Relaxed structures from a DFT study of the gas-phase reaction MoO2Br2 + Si(OCH3)(OSiH3)3 → MoO2(CH3O)Br + SiBr(OSiH3)3; second reactant: a molecular model of a methoxy group, surface modeled: silica

They can include metastable forms and fragments. Learned potentials proposed many of the starting structures.

A free molecule (1 Br, 9 H, 3 O and 4 Si atoms, singlet), relaxed in ωB97X-D3(BJ):
17
pbc="F F F"
Si 0.824 -2.119 -2.035
H 0.016 -3.169 -2.697
H 1.251 -1.102 -3.027
H 2.015 -2.723 -1.391
O -0.131 -1.416 -0.886
Si -0.133 -0.045 -0.043
Br 1.97 0.606 0.234
O -0.785 -0.271 1.41
Si -0.254 -0.735 2.903
H 0.395 0.414 3.58
H 0.715 -1.851 2.77
H -1.438 -1.177 3.676
O -0.919 1.109 -0.844
Si -0.883 2.759 -0.897
H 0.208 3.203 -1.797
H -0.662 3.303 0.466
H -2.191 3.215 -1.422

The reactants' complex (2 Br, 1 C, 12 H, 1 Mo, 6 O and 4 Si atoms, singlet), relaxed in ωB97X-D3(BJ):
26
pbc="F F F"
Mo 0.055 2.034 -1.461
Br -1.64 2.701 0.239
Br 1.583 0.391 -2.566
O -0.71 2.596 -2.819
O 1.212 3.161 -1.069
C -1.692 -0.752 -2.185
H -2.321 -0.082 -2.786
H -0.897 -1.182 -2.81
H -2.31 -1.548 -1.747
O -1.107 0.034 -1.136
Si -0.336 -0.571 0.197
O -1.323 -0.766 1.437
Si -2.006 0.055 2.701
H -1.063 1.098 3.172
H -2.229 -0.94 3.777
H -3.295 0.65 2.286
O 0.708 0.671 0.419
Si 1.839 1.22 1.522
H 3.125 1.362 0.813
H 1.926 0.181 2.579
H 1.363 2.502 2.075
O 0.387 -1.959 -0.133
Si 1.868 -2.57 -0.55
H 1.905 -2.846 -2.002
H 2.035 -3.833 0.207
H 2.925 -1.607 -0.159
